Relaxed structures from a DFT study of an adlayer of Me-amd on Ni-terminated δ-Ni2Si(100) (axes b < a < c)

They can include metastable forms and reference structures, such as a clean host or a free molecule. Learned potentials proposed many of the starting structures, and made any amorphous part.

A slab (C4H9N2Ni48Si24), relaxed in rev-vdW-DF2 with the first 32 atoms held:
87
Lattice="10.2355 0 0 -0.551 10.2207 0 0 0 25" pbc="T T F"
Ni 0.311 1.679 6
Ni 7.85 4.234 6
Ni 5.154 6.789 6
Ni 2.457 9.344 6
Ni 4.737 0.949 6.646
Ni 2.041 3.504 6.646
Ni 9.58 6.059 6.646
Ni 6.883 8.614 6.646
Si 9.008 0.055 6.872
Si 6.311 2.61 6.872
Si 3.615 5.165 6.872
Si 0.918 7.72 6.872
Si 2.542 1.332 7.232
Si -0.155 3.887 7.232
Si 7.384 6.443 7.232
Si 4.687 8.998 7.232
Ni 8.507 2.226 7.459
Ni 5.81 4.782 7.459
Ni 3.114 7.337 7.459
Ni 0.417 9.892 7.459
Ni 6.777 0.401 8.104
Ni 4.081 2.956 8.104
Ni 1.384 5.511 8.104
Ni 8.923 8.067 8.104
Ni 0.762 2.154 8.508
Ni 8.3 4.709 8.508
Ni 5.604 7.264 8.508
Ni 2.907 9.819 8.508
Ni 9.268 0.329 9.154
Ni 6.571 2.884 9.154
Ni 3.874 5.439 9.154
Ni 1.178 7.994 9.154
Si 5.004 1.216 9.348
Si 2.293 3.77 9.259
Si 9.832 6.34 9.348
Si 7.143 8.888 9.35
Si 8.731 2.464 9.79
Si 6.04 5.019 9.784
Si 3.338 7.579 9.784
Si 0.642 10.128 9.79
Ni 2.78 1.575 9.893
Ni 0.074 4.138 9.893
Ni 7.618 6.691 9.934
Ni 4.923 9.245 9.934
Ni 7.196 0.846 10.537
Ni 9.344 8.509 10.537
Ni 4.508 3.366 10.575
Ni 1.77 5.96 10.575
Ni 7.896 4.285 11.036
Ni 5.199 6.837 11.044
Ni 2.506 9.393 11.036
Ni 0.326 1.694 11.066
Ni 2.012 3.473 11.45
Ni 4.687 0.955 11.591
Ni 9.589 6.009 11.591
Ni 6.872 8.603 11.581
Si 3.583 5.132 12.026
Si 2.5 1.331 12.204
Ni 8.453 2.214 12.23
Si -0.154 3.845 12.204
Ni 5.808 4.762 12.216
Ni 3.094 7.333 12.216
Ni 0.407 9.838 12.23
Si 6.202 2.541 12.258
Si 7.388 6.434 12.265
Si 0.855 7.607 12.259
Si 4.678 9.001 12.265
Si 8.404 10.22 12.292
Ni 6.74 0.375 12.892
Ni 8.899 8.028 12.892
Ni 3.915 3.042 12.988
Ni 1.479 5.35 12.988
N 3.427 3.243 14.815
N 1.709 4.872 14.813
H 5.053 1.931 14.993
H 0.315 6.426 15.003
C 2.5 3.985 15.437
C 4.268 2.358 15.63
C 0.777 5.655 15.633
H 3.696 1.51 16.046
H -0.044 5.033 16.034
H 4.765 2.896 16.456
H 1.28 6.165 16.471
C 2.342 3.833 16.938
H 1.297 3.957 17.24
H 2.675 2.853 17.286
H 2.933 4.598 17.47

A slab (C4H9N2Ni48Si24), relaxed in rev-vdW-DF2 with the first 32 atoms held:
87
Lattice="10.2355 0 0 -0.551 10.2207 0 0 0 25" pbc="T T F"
Ni 0.311 1.679 6
Ni 7.85 4.234 6
Ni 5.154 6.789 6
Ni 2.457 9.344 6
Ni 4.737 0.949 6.646
Ni 2.041 3.504 6.646
Ni 9.58 6.059 6.646
Ni 6.883 8.614 6.646
Si 9.008 0.055 6.872
Si 6.311 2.61 6.872
Si 3.615 5.165 6.872
Si 0.918 7.72 6.872
Si 2.542 1.332 7.232
Si -0.155 3.887 7.232
Si 7.384 6.443 7.232
Si 4.687 8.998 7.232
Ni 8.507 2.226 7.459
Ni 5.81 4.782 7.459
Ni 3.114 7.337 7.459
Ni 0.417 9.892 7.459
Ni 6.777 0.401 8.104
Ni 4.081 2.956 8.104
Ni 1.384 5.511 8.104
Ni 8.923 8.067 8.104
Ni 0.762 2.154 8.508
Ni 8.3 4.709 8.508
Ni 5.604 7.264 8.508
Ni 2.907 9.819 8.508
Ni 9.268 0.329 9.154
Ni 6.571 2.884 9.154
Ni 3.874 5.439 9.154
Ni 1.178 7.994 9.154
Si 4.993 1.219 9.341
Si 2.296 3.776 9.342
Si 9.826 6.334 9.373
Si 7.143 8.874 9.354
Si 8.73 2.48 9.785
Si 6.045 5.03 9.76
Si 3.353 7.57 9.787
Si 0.646 10.133 9.775
Ni 2.77 1.575 9.927
Ni 0.078 4.142 9.931
Ni 4.928 9.244 9.926
Ni 7.609 6.683 9.993
Ni 7.202 0.837 10.529
Ni 4.482 3.381 10.506
Ni 1.794 5.96 10.534
Ni 9.333 8.495 10.556
Ni 0.343 1.741 11.025
Ni 2.518 9.378 11.021
Ni 7.904 4.296 11.064
Ni 5.214 6.847 11.069
Ni 4.712 0.911 11.572
Ni 2.009 3.483 11.575
Ni 9.507 6.053 11.623
Ni 6.881 8.562 11.6
Ni 5.775 4.741 12.092
Si 8.958 0.015 12.172
Ni 8.483 2.213 12.218
Si 6.246 2.526 12.203
Si 3.538 5.099 12.226
Ni 3.097 7.314 12.219
Si 0.87 7.66 12.197
Ni 0.427 9.898 12.159
Si 2.537 1.33 12.266
Si -0.178 3.894 12.265
Si 4.696 8.972 12.262
Si 7.361 6.45 12.573
Ni 6.755 0.369 12.877
Ni 4.053 2.923 12.865
Ni 1.351 5.487 12.886
Ni 8.972 8.132 12.917
H 6.031 4.568 14.258
N 7.135 6.34 14.411
N 8.665 8.035 14.775
C 6.224 5.362 15
H -0.042 9.417 15.088
H 5.246 5.801 15.266
C 7.761 7.211 15.253
C 9.374 8.962 15.656
H 6.663 4.874 15.883
H 8.716 9.778 16.004
H -0.429 8.45 16.531
C 7.381 7.208 16.71
H 6.296 7.096 16.828
H 7.859 6.369 17.242
H 7.685 8.137 17.2

A slab (C4H9N2Ni48Si24), relaxed in rev-vdW-DF2 with the first 32 atoms held:
87
Lattice="10.2355 0 0 -0.551 10.2207 0 0 0 25" pbc="T T F"
Ni 0.311 1.679 6
Ni 7.85 4.234 6
Ni 5.154 6.789 6
Ni 2.457 9.344 6
Ni 4.737 0.949 6.646
Ni 2.041 3.504 6.646
Ni 9.58 6.059 6.646
Ni 6.883 8.614 6.646
Si 9.008 0.055 6.872
Si 6.311 2.61 6.872
Si 3.615 5.165 6.872
Si 0.918 7.72 6.872
Si 2.542 1.332 7.232
Si -0.155 3.887 7.232
Si 7.384 6.443 7.232
Si 4.687 8.998 7.232
Ni 8.507 2.226 7.459
Ni 5.81 4.782 7.459
Ni 3.114 7.337 7.459
Ni 0.417 9.892 7.459
Ni 6.777 0.401 8.104
Ni 4.081 2.956 8.104
Ni 1.384 5.511 8.104
Ni 8.923 8.067 8.104
Ni 0.762 2.154 8.508
Ni 8.3 4.709 8.508
Ni 5.604 7.264 8.508
Ni 2.907 9.819 8.508
Ni 9.268 0.329 9.154
Ni 6.571 2.884 9.154
Ni 3.874 5.439 9.154
Ni 1.178 7.994 9.154
Si 4.99 1.215 9.262
Si 2.293 3.784 9.35
Si 9.839 6.333 9.35
Si 7.149 8.882 9.35
Si 8.737 2.464 9.784
Si 6.035 5.024 9.784
Si 3.339 7.573 9.791
Si 0.64 10.13 9.791
Ni 2.771 1.582 9.896
Ni 0.08 4.137 9.934
Ni 7.62 6.69 9.934
Ni 4.925 9.24 9.896
Ni 1.805 5.953 10.537
Ni 9.341 8.511 10.537
Ni 7.206 0.809 10.572
Ni 4.465 3.406 10.572
Ni 0.358 1.732 11.034
Ni 7.897 4.283 11.043
Ni 5.204 6.838 11.034
Ni 2.471 9.359 11.068
Ni 4.709 0.918 11.454
Ni 2.049 3.454 11.594
Ni 9.569 6.048 11.581
Ni 6.832 8.62 11.595
Si 6.282 2.579 12.011
Si 2.544 1.29 12.21
Ni 8.506 2.207 12.215
Ni 5.79 4.779 12.214
Ni 3.106 7.279 12.229
Si 4.645 8.998 12.21
Ni 0.36 9.881 12.229
Si -0.151 3.879 12.267
Si 3.551 5.047 12.274
Si 7.376 6.446 12.267
Si 0.868 7.667 12.288
Si 8.343 10.205 12.274
Ni 1.358 5.475 12.893
Ni 8.888 8.039 12.893
Ni 6.617 0.493 12.985
Ni 4.18 2.801 12.985
N 6.19 0.762 14.816
N 4.47 2.388 14.816
H 2.732 3.546 14.99
H 6.896 9.316 14.992
C 5.365 1.612 15.444
C 3.529 3.159 15.638
C 6.463 10.089 15.64
H 7.853 0.4 16.124
H 4.01 4.027 16.123
H 3.05 2.537 16.413
H 5.87 9.576 16.415
C 5.443 1.695 16.957
H 6.454 1.479 17.315
H 5.167 2.692 17.315
H 4.759 0.97 17.429

A slab (C4H9N2Ni48Si24), relaxed in rev-vdW-DF2 with the first 32 atoms held:
87
Lattice="10.2355 0 0 -0.551 10.2207 0 0 0 25" pbc="T T F"
Ni 0.311 1.679 6
Ni 7.85 4.234 6
Ni 5.154 6.789 6
Ni 2.457 9.344 6
Ni 4.737 0.949 6.646
Ni 2.041 3.504 6.646
Ni 9.58 6.059 6.646
Ni 6.883 8.614 6.646
Si 9.008 0.055 6.872
Si 6.311 2.61 6.872
Si 3.615 5.165 6.872
Si 0.918 7.72 6.872
Si 2.542 1.332 7.232
Si -0.155 3.887 7.232
Si 7.384 6.443 7.232
Si 4.687 8.998 7.232
Ni 8.507 2.226 7.459
Ni 5.81 4.782 7.459
Ni 3.114 7.337 7.459
Ni 0.417 9.892 7.459
Ni 6.777 0.401 8.104
Ni 4.081 2.956 8.104
Ni 1.384 5.511 8.104
Ni 8.923 8.067 8.104
Ni 0.762 2.154 8.508
Ni 8.3 4.709 8.508
Ni 5.604 7.264 8.508
Ni 2.907 9.819 8.508
Ni 9.268 0.329 9.154
Ni 6.571 2.884 9.154
Ni 3.874 5.439 9.154
Ni 1.178 7.994 9.154
Si 2.302 3.776 9.346
Si 7.139 8.896 9.323
Si 4.991 1.221 9.357
Si 9.852 6.336 9.352
Si 8.73 2.465 9.793
Si 6.043 5.011 9.789
Si 3.322 7.576 9.773
Si 0.635 10.102 9.805
Ni 2.763 1.578 9.935
Ni 0.078 4.127 9.924
Ni 7.623 6.691 9.885
Ni 4.917 9.239 9.924
Ni 7.185 0.845 10.53
Ni 4.5 3.392 10.534
Ni 1.796 5.911 10.559
Ni 9.283 8.504 10.582
Ni 5.175 6.81 11.041
Ni 2.518 9.416 11.033
Ni 0.338 1.674 11.057
Ni 7.928 4.307 11.053
Ni 6.851 8.587 11.541
Ni 4.718 0.93 11.594
Ni 1.995 3.47 11.573
Ni 9.614 6.076 11.573
Ni 3.04 7.327 12.136
Ni 8.459 2.204 12.21
Ni 5.803 4.728 12.217
Si 3.565 5.096 12.19
Si 7.361 6.423 12.166
Ni 0.418 9.796 12.235
Si 8.409 10.208 12.231
Si 2.509 1.304 12.268
Si 6.223 2.514 12.339
Si -0.176 3.864 12.253
Si 4.672 8.969 12.251
Si 0.819 7.606 12.703
Ni 6.759 0.332 12.895
Ni 4.015 2.928 12.901
Ni 1.386 5.385 12.995
Ni 8.813 8.029 12.991
N 0.971 6.865 14.458
H 2.986 7.44 14.575
N 8.944 7.301 14.763
C -0.198 6.737 15.205
H 6.976 7.88 15.151
C 2.185 7.127 15.264
H 7.281 6.148 15.423
C 7.708 7.161 15.536
H 2.534 6.229 15.796
H 2.005 7.943 15.984
H 0.728 5.298 16.509
C -0.155 5.946 16.483
H 9.187 5.312 16.568
H 7.873 7.362 16.606
H -0.13 6.604 17.367

A slab (C4H9N2Ni48Si24), relaxed in rev-vdW-DF2 with the first 32 atoms held:
87
Lattice="10.2355 0 0 -0.551 10.2207 0 0 0 25" pbc="T T F"
Ni 0.311 1.679 6
Ni 7.85 4.234 6
Ni 5.154 6.789 6
Ni 2.457 9.344 6
Ni 4.737 0.949 6.646
Ni 2.041 3.504 6.646
Ni 9.58 6.059 6.646
Ni 6.883 8.614 6.646
Si 9.008 0.055 6.872
Si 6.311 2.61 6.872
Si 3.615 5.165 6.872
Si 0.918 7.72 6.872
Si 2.542 1.332 7.232
Si -0.155 3.887 7.232
Si 7.384 6.443 7.232
Si 4.687 8.998 7.232
Ni 8.507 2.226 7.459
Ni 5.81 4.782 7.459
Ni 3.114 7.337 7.459
Ni 0.417 9.892 7.459
Ni 6.777 0.401 8.104
Ni 4.081 2.956 8.104
Ni 1.384 5.511 8.104
Ni 8.923 8.067 8.104
Ni 0.762 2.154 8.508
Ni 8.3 4.709 8.508
Ni 5.604 7.264 8.508
Ni 2.907 9.819 8.508
Ni 9.268 0.329 9.154
Ni 6.571 2.884 9.154
Ni 3.874 5.439 9.154
Ni 1.178 7.994 9.154
Si 2.308 3.773 9.315
Si 9.835 6.338 9.322
Si 5.001 1.222 9.355
Si 7.141 8.891 9.352
Si 3.356 7.596 9.714
Si 8.74 2.474 9.79
Si 6.03 5.031 9.8
Si 0.651 10.129 9.794
Ni 2.775 1.57 9.928
Ni 0.103 4.157 9.903
Ni 7.611 6.685 9.931
Ni 4.923 9.244 9.933
Ni 7.195 0.842 10.532
Ni 4.511 3.374 10.527
Ni 9.315 8.516 10.526
Ni 1.882 6.037 10.653
Ni 0.352 1.73 11.042
Ni 7.895 4.279 11.044
Ni 5.031 6.816 11.1
Ni 2.49 9.257 11.076
Ni 2.019 3.503 11.535
Ni 9.59 6.023 11.545
Ni 4.68 0.9 11.582
Ni 6.843 8.544 11.579
Ni 8.468 2.185 12.213
Si -0.174 3.856 12.212
Ni 5.781 4.736 12.212
Si 3.542 5.126 12.19
Si 0.876 7.651 12.176
Si 4.658 8.955 12.24
Ni 0.373 9.862 12.195
Si 2.501 1.313 12.26
Si 6.225 2.512 12.291
Si 7.369 6.396 12.258
Si 8.367 10.182 12.286
Ni 3.077 7.337 12.746
Ni 6.726 0.34 12.884
Ni 4.021 2.929 12.872
Ni 8.902 8.001 12.873
Ni 1.341 5.447 13.014
H 3.014 9.602 14.535
N 2.845 7.518 14.638
N 1.691 5.518 14.873
H 0.705 3.692 15.118
C 3.212 8.792 15.252
C 2.347 6.546 15.417
H 4.288 8.832 15.505
C 1.268 4.409 15.725
H 2.128 3.871 16.164
H 2.623 9.01 16.155
H 0.613 4.746 16.547
C 2.534 6.602 16.915
H 3.353 7.27 17.198
H 2.762 5.603 17.306
H 1.615 6.947 17.418

A slab (C8H18N4Ni48Si24), relaxed in rev-vdW-DF2 with the first 32 atoms held:
102
Lattice="10.2355 0 0 -0.551 10.2207 0 0 0 25" pbc="T T F"
Ni 0.311 1.679 6
Ni 7.85 4.234 6
Ni 5.154 6.789 6
Ni 2.457 9.344 6
Ni 4.737 0.949 6.646
Ni 2.041 3.504 6.646
Ni 9.58 6.059 6.646
Ni 6.883 8.614 6.646
Si 9.008 0.055 6.872
Si 6.311 2.61 6.872
Si 3.615 5.165 6.872
Si 0.918 7.72 6.872
Si 2.542 1.332 7.232
Si -0.155 3.887 7.232
Si 7.384 6.443 7.232
Si 4.687 8.998 7.232
Ni 8.507 2.226 7.459
Ni 5.81 4.782 7.459
Ni 3.114 7.337 7.459
Ni 0.417 9.892 7.459
Ni 6.777 0.401 8.104
Ni 4.081 2.956 8.104
Ni 1.384 5.511 8.104
Ni 8.923 8.067 8.104
Ni 0.762 2.154 8.508
Ni 8.3 4.709 8.508
Ni 5.604 7.264 8.508
Ni 2.907 9.819 8.508
Ni 9.268 0.329 9.154
Ni 6.571 2.884 9.154
Ni 3.874 5.439 9.154
Ni 1.178 7.994 9.154
Si 5.002 1.211 9.34
Si 2.289 3.77 9.251
Si 9.818 6.339 9.38
Si 7.142 8.874 9.35
Si 8.728 2.477 9.785
Si 6.053 5.03 9.753
Si 3.348 7.574 9.783
Si 0.646 10.131 9.778
Ni 2.776 1.574 9.887
Ni 0.075 4.143 9.897
Ni 4.929 9.244 9.932
Ni 7.612 6.689 10.004
Ni 7.203 0.842 10.53
Ni 4.493 3.346 10.545
Ni 1.752 5.969 10.573
Ni 9.339 8.493 10.559
Ni 0.324 1.722 11.048
Ni 7.925 4.303 11.045
Ni 2.529 9.391 11.014
Ni 5.222 6.858 11.068
Ni 2.01 3.484 11.443
Ni 4.692 0.942 11.585
Ni 9.542 6.027 11.645
Ni 6.893 8.589 11.593
Si 3.59 5.141 11.971
Ni 5.818 4.747 12.081
Si 8.976 0.037 12.178
Si 2.515 1.352 12.199
Ni 8.458 2.234 12.239
Si 6.202 2.53 12.235
Si -0.149 3.872 12.218
Ni 3.102 7.34 12.217
Si 0.873 7.621 12.205
Ni 0.447 9.875 12.177
Si 4.704 8.993 12.271
Si 7.366 6.476 12.564
Ni 6.759 0.382 12.873
Ni 3.927 3.045 12.949
Ni 8.978 8.132 12.911
Ni 1.506 5.369 12.977
H 5.882 4.7 14.248
N 7.074 6.415 14.404
N 3.491 3.265 14.795
N 1.82 4.943 14.812
N 8.639 8.072 14.77
H 4.662 1.535 14.937
C 6.069 5.517 14.966
H 0.154 6.199 14.98
H 5.1 6.021 15.135
H -0.023 9.398 15.1
C 7.693 7.29 15.241
C 2.676 4.12 15.432
C 4.237 2.296 15.605
C 0.908 5.742 15.634
C 9.341 9.011 15.642
H 6.415 5.049 15.902
H 8.705 9.875 15.906
H 5.082 2.758 16.151
H 1.426 6.566 16.161
H 3.594 1.775 16.335
H 0.371 5.129 16.381
H 9.699 8.532 16.57
C 7.258 7.343 16.683
H 6.163 7.304 16.755
C 2.722 4.155 16.949
H 7.656 6.484 17.248
H 7.603 8.261 17.169
H 3.707 3.863 17.327
H 2.5 5.158 17.329
H 1.98 3.465 17.385

A slab (C8H18N4Ni48Si24), relaxed in rev-vdW-DF2 with the first 32 atoms held:
102
Lattice="10.2355 0 0 -0.551 10.2207 0 0 0 25" pbc="T T F"
Ni 0.311 1.679 6
Ni 7.85 4.234 6
Ni 5.154 6.789 6
Ni 2.457 9.344 6
Ni 4.737 0.949 6.646
Ni 2.041 3.504 6.646
Ni 9.58 6.059 6.646
Ni 6.883 8.614 6.646
Si 9.008 0.055 6.872
Si 6.311 2.61 6.872
Si 3.615 5.165 6.872
Si 0.918 7.72 6.872
Si 2.542 1.332 7.232
Si -0.155 3.887 7.232
Si 7.384 6.443 7.232
Si 4.687 8.998 7.232
Ni 8.507 2.226 7.459
Ni 5.81 4.782 7.459
Ni 3.114 7.337 7.459
Ni 0.417 9.892 7.459
Ni 6.777 0.401 8.104
Ni 4.081 2.956 8.104
Ni 1.384 5.511 8.104
Ni 8.923 8.067 8.104
Ni 0.762 2.154 8.508
Ni 8.3 4.709 8.508
Ni 5.604 7.264 8.508
Ni 2.907 9.819 8.508
Ni 9.268 0.329 9.154
Ni 6.571 2.884 9.154
Ni 3.874 5.439 9.154
Ni 1.178 7.994 9.154
Si 4.989 1.216 9.34
Si 2.283 3.777 9.366
Si 9.827 6.319 9.383
Si 7.141 8.87 9.355
Si 8.74 2.491 9.754
Si 6.059 5.027 9.756
Si 3.354 7.576 9.771
Si 0.645 10.145 9.77
Ni 2.771 1.583 9.931
Ni 4.924 9.24 9.93
Ni 0.072 4.137 9.994
Ni 7.619 6.682 9.989
Ni 7.187 0.823 10.499
Ni 4.477 3.389 10.503
Ni 9.341 8.486 10.549
Ni 1.785 5.949 10.552
Ni 0.366 1.76 11.043
Ni 5.229 6.843 11.043
Ni 2.515 9.405 11.005
Ni 7.927 4.316 11.098
Ni 4.709 0.919 11.577
Ni 1.965 3.503 11.618
Ni 9.542 6.026 11.649
Ni 6.88 8.538 11.604
Ni 8.482 2.202 12.087
Ni 5.787 4.752 12.09
Si 3.56 5.116 12.134
Si 0.889 7.694 12.119
Si 8.412 10.218 12.089
Si 6.246 2.537 12.169
Ni 3.132 7.354 12.164
Ni 0.434 9.913 12.163
Si 2.533 1.359 12.275
Si 4.714 8.99 12.275
Si -0.175 3.912 12.573
Si 7.406 6.426 12.57
Ni 6.773 0.377 12.844
Ni 4.061 2.945 12.851
Ni 1.438 5.591 12.906
Ni 8.99 8.133 12.902
H 8.815 1.972 14.229
H 6.038 4.574 14.278
N 9.9 3.749 14.425
N 7.19 6.316 14.424
N 1.171 5.468 14.771
N 8.709 8.022 14.769
C 9.093 2.689 15.021
C 6.235 5.379 15.008
H 2.601 6.958 15.04
H -0.028 9.438 15.074
H 5.263 5.852 15.237
C 0.324 4.594 15.264
C 7.804 7.201 15.255
H 8.151 3.062 15.46
C 9.368 9.001 15.63
C 1.925 6.351 15.655
H 9.655 2.127 15.786
H 6.629 4.903 15.921
H 8.684 9.825 15.905
H 1.269 7.044 16.21
H 2.534 5.784 16.381
H 9.766 8.551 16.555
C 0.081 4.483 16.748
C 7.391 7.232 16.705
H 6.296 7.198 16.79
H 9.268 4.243 16.964
H 0.697 3.677 17.182
H 7.745 8.139 17.204
H 0.34 5.415 17.262
H 7.787 6.363 17.254

A slab (C8H18N4Ni48Si24), relaxed in rev-vdW-DF2 with the first 32 atoms held:
102
Lattice="10.2355 0 0 -0.551 10.2207 0 0 0 25" pbc="T T F"
Ni 0.311 1.679 6
Ni 7.85 4.234 6
Ni 5.154 6.789 6
Ni 2.457 9.344 6
Ni 4.737 0.949 6.646
Ni 2.041 3.504 6.646
Ni 9.58 6.059 6.646
Ni 6.883 8.614 6.646
Si 9.008 0.055 6.872
Si 6.311 2.61 6.872
Si 3.615 5.165 6.872
Si 0.918 7.72 6.872
Si 2.542 1.332 7.232
Si -0.155 3.887 7.232
Si 7.384 6.443 7.232
Si 4.687 8.998 7.232
Ni 8.507 2.226 7.459
Ni 5.81 4.782 7.459
Ni 3.114 7.337 7.459
Ni 0.417 9.892 7.459
Ni 6.777 0.401 8.104
Ni 4.081 2.956 8.104
Ni 1.384 5.511 8.104
Ni 8.923 8.067 8.104
Ni 0.762 2.154 8.508
Ni 8.3 4.709 8.508
Ni 5.604 7.264 8.508
Ni 2.907 9.819 8.508
Ni 9.268 0.329 9.154
Ni 6.571 2.884 9.154
Ni 3.874 5.439 9.154
Ni 1.178 7.994 9.154
Si 4.989 1.211 9.251
Si 2.288 3.782 9.341
Si 9.825 6.332 9.35
Si 7.149 8.867 9.38
Si 8.731 2.473 9.783
Si 6.045 5.037 9.753
Si 3.352 7.571 9.785
Si 0.643 10.133 9.778
Ni 2.77 1.579 9.887
Ni 0.079 4.141 9.932
Ni 4.931 9.241 9.898
Ni 7.618 6.683 10.004
Ni 4.447 3.389 10.544
Ni 1.802 5.96 10.53
Ni 7.214 0.793 10.572
Ni 9.326 8.505 10.559
Ni 0.354 1.753 11.014
Ni 5.218 6.868 11.045
Ni 2.5 9.359 11.048
Ni 7.915 4.306 11.068
Ni 4.719 0.917 11.444
Ni 2.037 3.458 11.585
Ni 9.555 6.068 11.592
Ni 6.853 8.574 11.646
Si 6.289 2.584 11.968
Ni 5.775 4.787 12.081
Si 8.911 0.004 12.204
Si 2.563 1.306 12.199
Ni 8.511 2.215 12.217
Si 3.541 5.051 12.236
Ni 3.124 7.288 12.24
Si 0.902 7.688 12.178
Si 4.672 9.003 12.219
Ni 0.398 9.921 12.177
Si -0.16 3.903 12.271
Si 7.42 6.424 12.563
Ni 4.178 2.808 12.949
Ni 1.366 5.492 12.873
Ni 8.985 8.125 12.911
Ni 6.629 0.516 12.977
H 5.732 4.839 14.25
N 7.379 6.124 14.403
N 6.196 0.816 14.812
N 4.425 2.388 14.795
N 8.946 7.78 14.769
H 2.626 3.448 14.94
C 6.542 5.069 14.964
H 6.993 9.445 14.985
H 7.1 4.128 15.126
H -0.059 9.428 15.102
C 8.221 6.789 15.239
C 5.331 1.629 15.432
C 3.418 3.08 15.605
C -0.39 8.532 15.642
C 6.503 10.18 15.636
H 6.06 5.383 15.904
H 0.512 7.947 15.897
H 7.854 0.528 16.147
H 3.83 3.96 16.137
H 2.946 2.414 16.348
H 5.928 9.62 16.396
H 9.351 8.855 16.573
H 8.325 5.255 16.746
C 8.306 6.351 16.678
C 5.378 1.694 16.948
H 9.207 6.741 17.161
H 6.397 1.54 17.319
H 5.027 2.662 17.32
H 7.431 6.7 17.252
H 4.742 0.914 17.399

A slab (C8H18N4Ni48Si24), relaxed in rev-vdW-DF2 with the first 32 atoms held:
102
Lattice="10.2355 0 0 -0.551 10.2207 0 0 0 25" pbc="T T F"
Ni 0.311 1.679 6
Ni 7.85 4.234 6
Ni 5.154 6.789 6
Ni 2.457 9.344 6
Ni 4.737 0.949 6.646
Ni 2.041 3.504 6.646
Ni 9.58 6.059 6.646
Ni 6.883 8.614 6.646
Si 9.008 0.055 6.872
Si 6.311 2.61 6.872
Si 3.615 5.165 6.872
Si 0.918 7.72 6.872
Si 2.542 1.332 7.232
Si -0.155 3.887 7.232
Si 7.384 6.443 7.232
Si 4.687 8.998 7.232
Ni 8.507 2.226 7.459
Ni 5.81 4.782 7.459
Ni 3.114 7.337 7.459
Ni 0.417 9.892 7.459
Ni 6.777 0.401 8.104
Ni 4.081 2.956 8.104
Ni 1.384 5.511 8.104
Ni 8.923 8.067 8.104
Ni 0.762 2.154 8.508
Ni 8.3 4.709 8.508
Ni 5.604 7.264 8.508
Ni 2.907 9.819 8.508
Ni 9.268 0.329 9.154
Ni 6.571 2.884 9.154
Ni 3.874 5.439 9.154
Ni 1.178 7.994 9.154
Si 5.002 1.211 9.34
Si 2.289 3.77 9.251
Si 9.818 6.339 9.38
Si 7.142 8.874 9.35
Si 8.728 2.477 9.785
Si 6.053 5.03 9.753
Si 3.348 7.574 9.783
Si 0.646 10.131 9.778
Ni 2.776 1.574 9.887
Ni 0.075 4.143 9.898
Ni 4.929 9.244 9.932
Ni 7.612 6.689 10.004
Ni 7.203 0.842 10.53
Ni 4.493 3.346 10.544
Ni 1.752 5.969 10.572
Ni 9.339 8.493 10.559
Ni 0.324 1.722 11.048
Ni 7.926 4.303 11.045
Ni 2.529 9.391 11.014
Ni 5.222 6.858 11.068
Ni 2.011 3.484 11.444
Ni 4.692 0.942 11.585
Ni 9.542 6.027 11.646
Ni 6.893 8.589 11.593
Si 3.59 5.142 11.968
Ni 5.818 4.747 12.081
Si 8.976 0.037 12.178
Si 2.515 1.352 12.199
Ni 8.458 2.234 12.239
Si 6.202 2.53 12.236
Si -0.148 3.873 12.22
Ni 3.103 7.34 12.217
Si 0.873 7.622 12.203
Ni 0.447 9.875 12.177
Si 4.704 8.993 12.271
Si 7.366 6.477 12.564
Ni 6.759 0.382 12.873
Ni 3.928 3.045 12.949
Ni 8.978 8.132 12.911
Ni 1.508 5.37 12.977
H 5.876 4.704 14.249
N 7.072 6.417 14.404
N 3.496 3.269 14.795
N 1.835 4.957 14.813
N 8.639 8.073 14.77
H 4.643 1.524 14.94
C 6.065 5.522 14.966
H 0.175 6.221 14.989
H 5.096 6.028 15.133
H -0.022 9.397 15.098
C 7.692 7.292 15.241
C 2.693 4.136 15.431
C 4.239 2.298 15.605
C 0.939 5.772 15.637
C 9.342 9.012 15.641
H 6.408 5.055 15.903
H 8.706 9.877 15.904
H 5.098 2.753 16.134
H 1.469 6.603 16.141
H 3.597 1.794 16.349
H 0.414 5.173 16.404
H 9.699 8.533 16.569
C 7.257 7.346 16.682
H 6.161 7.311 16.755
C 2.759 4.191 16.948
H 7.651 6.486 17.248
H 7.604 8.262 17.169
H 3.74 3.879 17.319
H 2.567 5.206 17.313
H 2.004 3.529 17.403
